Computed properties of Li2MgZnBi2 (P-4m2)

Li2MgZnBi2 was derived from Li2MgZnSb2 (P-4m2; itself a constructed crystal) by replacing Sb by Bi.

The geometry is from HSE06 (our DFT code, 420 eV cutoff) under symmetry constraints. Single-point runs followed with mBJ (VASP). Values from r2SCAN (our DFT code) and the machine-learned potential PET-OMat-S follow a separate relaxation.

Computing times, on virtual CPUs of a shared AMD EPYC server
Method | k-points | One run
HSE06 (our DFT code) | 6×6×4 | 76 s on 2 CPUs
r2SCAN (our DFT code) | 6×6×4 | 37 s on 1 CPU
mBJ (VASP) | 6×6×4 | not given
LC-ωPBE (our DFT code) | 4×4×3 | 70 s on 1 CPU
PET-OMat-S | n/a | under 1 s on 1 CPU
One run is the wall time to compute the 6-atom cell from scratch, at fixed geometry with those k-points, plus any analysis of its bands, orbitals and charges, which differs between methods. Semilocal runs correct the energies, forces and stresses of LC-ωPBE (our DFT code) for a coarse k-mesh, and a single run's time leaves them out.

Spin-orbit coupling is left out of the properties listed below, though the crystal holds Bi.

The crystal is tetragonal (P-4m2). Its primitive cell in extended XYZ format, in Å:
6
Lattice="4.7109 0 0 0 4.7109 0 0 0 6.6569" pbc="T T T"
Li 0 0 0
Li 2.355 2.355 3.328
Mg 2.355 2.355 0
Zn 0 0 3.328
Bi 0 2.355 1.724
Bi 2.355 0 4.933

Property | Method and value
Band gap (eV) | HSE06 gives 0.33, r2SCAN gives 0.20, mBJ gives 0.49
Formation energy (eV/atom) | HSE06 gives −0.408, r2SCAN gives −0.394, PET-OMat-S gives −0.284
Volume per atom (Å³) | HSE06 gives 24.62, r2SCAN gives 24.60, PET-OMat-S gives 25.44
Bulk modulus (GPa) | PET-OMat-S gives 31
Harmonic-mean electron mass (m_e) | mBJ gives 0.042
Harmonic-mean hole mass (m_e) | mBJ gives 0.10
Shear modulus (GPa) | PET-OMat-S gives 20
Debye temperature from elasticity (K) | PET-OMat-S gives 212

LC-ωPBE typically makes a semiconductor's gap 4.5 eV too wide. The hybrid LC-ωPBE in our DFT code disagrees on the band gap, giving 4.30 eV.

At 0 K, HSE06 finds no imaginary vibration at the zone centre, though BEEF-vdW in the program VASP finds it unstable, with imaginary vibration at the zone centre (down to 270i cm⁻¹).